Relaxed structures: BaTa2As2O11

The amount of Ge in BaTa2As2O11 was varied, by putting it in place of one As atom in cells of 64 and 32 atoms. In each cell the atoms and the lattice relaxed.

BaTa2As2O11 (R-3m), relaxed in PBEsol:
{"group": "R-3m", "cell": {"a": 5.46, "c": 28.752}, "sites": [["As", "6c", 0, 0, 0.3971], ["Ba", "3a", 0, 0, 0], ["O", "6c", 0, 0, 0.3394], ["O", "9d", 0, 0.5, 0.5], ["O", "18h", 0.0056, 0.5028, 0.7505], ["Ta", "6c", 0, 0, 0.1302]]}

BaTa2As2O11 (R-3m), relaxed in r2SCAN+D3(BJ):
{"group": "R-3m", "cell": {"a": 5.445, "c": 28.761}, "sites": [["As", "6c", 0, 0, 0.3973], ["Ba", "3a", 0, 0, 0], ["O", "6c", 0, 0, 0.3399], ["O", "9d", 0, 0.5, 0.5], ["O", "18h", 0.0036, 0.5018, 0.7507], ["Ta", "6c", 0, 0, 0.1303]]}

Ge substituting for As in BaTa2As2O11 (R-3m), 12.5% Ge, spin-polarized, relaxed in r2SCAN (doubtful: the cell's symmetry or starting geometry may have kept it from a lower structure):
{"group": "R3m", "cell": {"a": 10.94, "c": 28.841}, "sites": [["As", "3a", 0, 0, 0.8983], ["As", "9b", 0.0007, 0.5003, 0.1018], ["As", "9b", 0.0015, 0.5008, 0.8983], ["Ba", "3a", 0, 0, 0.4998], ["Ba", "9b", 0.0031, 0.5016, 0.4999], ["Ge", "3a", 0, 0, 0.1006], ["O", "3a", 0, 0, 0.1616], ["O", "3a", 0, 0, 0.841], ["O", "9b", 0.0038, 0.5019, 0.1592], ["O", "9b", 0.0116, 0.5058, 0.8408], ["O", "9b", 0.0824, 0.1647, 0.4152], ["O", "9b", 0.0836, 0.1672, 0.6659], ["O", "9b", 0.0842, 0.1683, 0.9178], ["O", "9b", 0.1645, 0.0823, 0.5822], ["O", "9b", 0.1667, 0.0833, 0.3332], ["O", "9b", 0.175, 0.0875, 0.0826], ["O", "18c", 0, 0.2499, 0.0002], ["O", "18c", 0.0009, 0.2488, 0.749], ["O", "18c", 0.0838, 0.4152, 0.9181], ["Ta", "3a", 0, 0, 0.3692], ["Ta", "3a", 0, 0, 0.6312], ["Ta", "9b", 0.0007, 0.5003, 0.6309], ["Ta", "9b", 0.1678, 0.3356, 0.7037]]}

Ge substituting for As in BaTa2As2O11 (R-3m), 12.5% Ge, spin-polarized, relaxed in PBEsol (doubtful: the cell's symmetry or starting geometry may have kept it from a lower structure):
{"group": "R3m", "cell": {"a": 10.946, "c": 28.669}, "sites": [["As", "3a", 0, 0, 0.8971], ["As", "9b", 0.001, 0.5005, 0.1028], ["As", "9b", 0.0015, 0.5007, 0.8975], ["Ba", "3a", 0, 0, 0.4995], ["Ba", "9b", 0.1671, 0.3341, 0.8332], ["Ge", "3a", 0, 0, 0.1019], ["O", "3a", 0, 0, 0.1631], ["O", "3a", 0, 0, 0.8392], ["O", "9b", 0.0064, 0.5032, 0.1607], ["O", "9b", 0.0127, 0.5064, 0.8393], ["O", "9b", 0.0819, 0.1638, 0.4155], ["O", "9b", 0.0836, 0.1671, 0.6659], ["O", "9b", 0.0846, 0.1692, 0.9171], ["O", "9b", 0.1633, 0.0816, 0.5814], ["O", "9b", 0.1667, 0.0834, 0.333], ["O", "9b", 0.1754, 0.0877, 0.083], ["O", "18c", 0.0019, 0.2492, 0.7499], ["O", "18c", 0.0833, 0.4166, 0.667], ["O", "18c", 0.084, 0.4144, 0.9176], ["Ta", "3a", 0, 0, 0.3692], ["Ta", "3a", 0, 0, 0.6308], ["Ta", "9b", 0.0011, 0.5006, 0.6306], ["Ta", "9b", 0.1677, 0.3355, 0.7042]]}

Ge substituting for As in BaTa2As2O11 (R-3m), 12.5% Ge, spin-polarized, relaxed in r2SCAN+D3(BJ) (doubtful: the cell's symmetry or starting geometry may have kept it from a lower structure):
{"group": "R3m", "cell": {"a": 10.918, "c": 28.669}, "sites": [["As", "3a", 0, 0, 0.8976], ["As", "9b", 0.0007, 0.5003, 0.1025], ["As", "9b", 0.0016, 0.5008, 0.8977], ["Ba", "3a", 0, 0, 0.4997], ["Ba", "9b", 0.0029, 0.5014, 0.4999], ["Ge", "3a", 0, 0, 0.1013], ["O", "3a", 0, 0, 0.1626], ["O", "3a", 0, 0, 0.8399], ["O", "9b", 0.0039, 0.502, 0.1602], ["O", "9b", 0.0117, 0.5059, 0.8397], ["O", "9b", 0.0824, 0.1648, 0.4156], ["O", "9b", 0.0836, 0.1672, 0.6659], ["O", "9b", 0.0841, 0.1683, 0.9174], ["O", "9b", 0.1645, 0.0823, 0.5817], ["O", "9b", 0.1666, 0.0833, 0.3332], ["O", "9b", 0.1749, 0.0875, 0.0831], ["O", "18c", 0, 0.2499, 0.0002], ["O", "18c", 0.0008, 0.2488, 0.7494], ["O", "18c", 0.0838, 0.4152, 0.9177], ["Ta", "3a", 0, 0, 0.3694], ["Ta", "3a", 0, 0, 0.6309], ["Ta", "9b", 0.0007, 0.5004, 0.6307], ["Ta", "9b", 0.1678, 0.3355, 0.7039]]}

Ge substituting for As in BaTa2As2O11 (R-3m), 12.5% Ge, spin-polarized, relaxed in HSE06 (doubtful: the cell's symmetry or starting geometry may have kept it from a lower structure):
{"group": "R3m", "cell": {"a": 10.935, "c": 28.999}, "sites": [["As", "3a", 0, 0, 0.8998], ["As", "9b", 0.0003, 0.5001, 0.1007], ["As", "9b", 0.0021, 0.501, 0.8992], ["Ba", "3a", 0, 0, 0.5001], ["Ba", "9b", 0.0091, 0.5046, 0.4996], ["Ge", "3a", 0, 0, 0.0983], ["O", "3a", 0, 0, 0.1598], ["O", "3a", 0, 0, 0.8429], ["O", "9b", 0.0006, 0.5003, 0.1576], ["O", "9b", 0.0139, 0.5069, 0.8422], ["O", "9b", 0.0823, 0.1647, 0.4151], ["O", "9b", 0.0836, 0.1671, 0.6656], ["O", "9b", 0.0842, 0.1684, 0.9186], ["O", "9b", 0.1648, 0.0824, 0.5824], ["O", "9b", 0.1666, 0.0833, 0.3337], ["O", "9b", 0.1759, 0.088, 0.0824], ["O", "18c", 0.0002, 0.2496, 0.0003], ["O", "18c", 0.0007, 0.2485, 0.7481], ["O", "18c", 0.0837, 0.4153, 0.9191], ["Ta", "3a", 0, 0, 0.3693], ["Ta", "3a", 0, 0, 0.6311], ["Ta", "9b", 0.1667, 0.3334, 0.9646], ["Ta", "9b", 0.1675, 0.3351, 0.7031]]}

Ge substituting for As in BaTa2As2O11 (R-3m), 25% Ge, spin-polarized, relaxed in r2SCAN (doubtful: the cell's symmetry or starting geometry may have kept it from a lower structure):
32
Lattice="-5.4773 0 0 2.7387 4.7435 0 0 -3.1623 -19.2268" pbc="T T T"
O 0 0 -18.994
As 0 0 -17.345
O 0 -1.594 -16.769
O -1.381 0.797 -16.769
O 1.381 0.797 -16.769
Ta -2.739 1.581 -15.458
O -2.739 0.002 -14.407
O -1.371 2.371 -14.407
O 1.371 2.371 -14.407
Ta -2.739 -1.581 -13.377
O -4.094 -0.799 -12.038
O -1.384 -0.799 -12.038
O 0 1.598 -12.038
As 0 0 -11.489
O 0 0 -9.825
Ba 0 3.162 -9.586
O -2.739 1.581 -9.483
Ge -2.739 1.581 -7.736
O -2.739 -0.058 -7.186
O -1.319 2.401 -7.186
O 1.319 2.401 -7.186
Ta 0 3.162 -5.922
O -4.108 -0.791 -4.807
O -1.369 -0.791 -4.807
O 0 1.581 -4.807
Ta 0 0 -3.788
O -4.125 0.781 -2.425
O -1.353 0.781 -2.425
O -2.739 3.181 -2.425
As -2.739 1.581 -1.873
O -2.739 1.581 -0.217
Ba 0 0 -0.024

Ge substituting for As in BaTa2As2O11 (R-3m), 25% Ge, spin-polarized, relaxed in PBEsol (doubtful: the cell's symmetry or starting geometry may have kept it from a lower structure):
32
Lattice="-5.4793 0 0 2.7396 4.7452 0 0 -3.1635 -19.1115" pbc="T T T"
O 0 0 -18.928
As 0 0 -17.271
O 0 -1.605 -16.692
O -1.39 0.802 -16.692
O 1.39 0.802 -16.692
Ta -2.74 1.582 -15.375
O -2.74 0.001 -14.323
O -1.371 2.372 -14.323
O 1.371 2.372 -14.323
Ta -2.74 -1.582 -13.288
O -4.087 -0.804 -11.951
O -1.392 -0.804 -11.951
O 0 1.608 -11.951
As 0 0 -11.395
O 0 0 -9.724
O -2.74 1.582 -9.473
Ba 0 3.163 -9.528
Ge -2.74 1.582 -7.729
O -2.74 -0.062 -7.155
O -1.316 2.403 -7.155
O 1.316 2.403 -7.155
Ta 0 3.163 -5.896
O 0 1.583 -4.774
O -1.369 3.954 -4.774
O 1.369 3.954 -4.774
Ta 0 0 -3.754
O -4.135 0.776 -2.388
O -1.345 0.776 -2.388
O -2.74 3.193 -2.388
As -2.74 1.582 -1.833
O -2.74 1.582 -0.168
Ba 0 0 -0.019

Ge substituting for As in BaTa2As2O11 (R-3m), 25% Ge, spin-polarized, relaxed in r2SCAN+D3(BJ) (doubtful: the cell's symmetry or starting geometry may have kept it from a lower structure):
32
Lattice="-5.4661 0 0 2.733 4.7337 0 0 -3.1558 -19.112" pbc="T T T"
O 0 0 -18.912
As 0 0 -17.264
O 0 -1.591 -16.684
O -1.378 0.795 -16.684
O 1.378 0.795 -16.684
Ta -2.733 1.578 -15.374
O -2.733 0.002 -14.323
O -1.368 2.366 -14.323
O 1.368 2.366 -14.323
Ta -2.733 -1.578 -13.292
O -4.085 -0.797 -11.956
O -1.381 -0.797 -11.956
O 0 1.595 -11.956
As 0 0 -11.402
O 0 0 -9.739
O -2.733 1.578 -9.456
Ba 0 3.156 -9.53
Ge -2.733 1.578 -7.71
O -2.733 -0.057 -7.154
O -1.317 2.396 -7.154
O 1.317 2.396 -7.154
Ta 0 3.156 -5.891
O 0 1.578 -4.776
O -1.366 3.945 -4.776
O 1.366 3.945 -4.776
Ta 0 0 -3.757
O -4.116 0.78 -2.396
O -1.35 0.78 -2.396
O -2.733 3.175 -2.396
As -2.733 1.578 -1.839
O -2.733 1.578 -0.183
Ba 0 0 -0.021

Ge substituting for As in BaTa2As2O11 (R-3m), 25% Ge, spin-polarized, relaxed in HSE06 (doubtful: the cell's symmetry or starting geometry may have kept it from a lower structure):
32
Lattice="-5.4826 0 0 2.7413 4.748 0 0 -3.1654 -19.2808" pbc="T T T"
O 0 0 -18.992
As 0 0 -17.351
O 0 -1.591 -16.777
O -1.378 0.796 -16.777
O 1.378 0.796 -16.777
Ta -2.741 1.583 -15.487
O -2.741 0.003 -14.429
O -1.374 2.372 -14.429
O 1.374 2.372 -14.429
Ta -2.741 -1.583 -13.416
O -4.098 -0.8 -12.067
O -1.385 -0.8 -12.067
O 0 1.599 -12.067
As 0 0 -11.54
O 0 0 -9.875
Ba 0 3.165 -9.579
O -2.741 1.583 -9.461
Ge -2.741 1.583 -7.671
O -2.741 -0.074 -7.236
O -1.306 2.411 -7.236
O 1.306 2.411 -7.236
Ta 0 3.165 -5.915
O -4.115 -0.789 -4.847
O -1.367 -0.789 -4.847
O 0 1.579 -4.847
Ta 0 0 -3.828
O -4.127 0.783 -2.47
O -1.356 0.783 -2.47
O -2.741 3.182 -2.47
As -2.741 1.583 -1.925
O -2.741 1.583 -0.275
Ba 0 0 -0.059
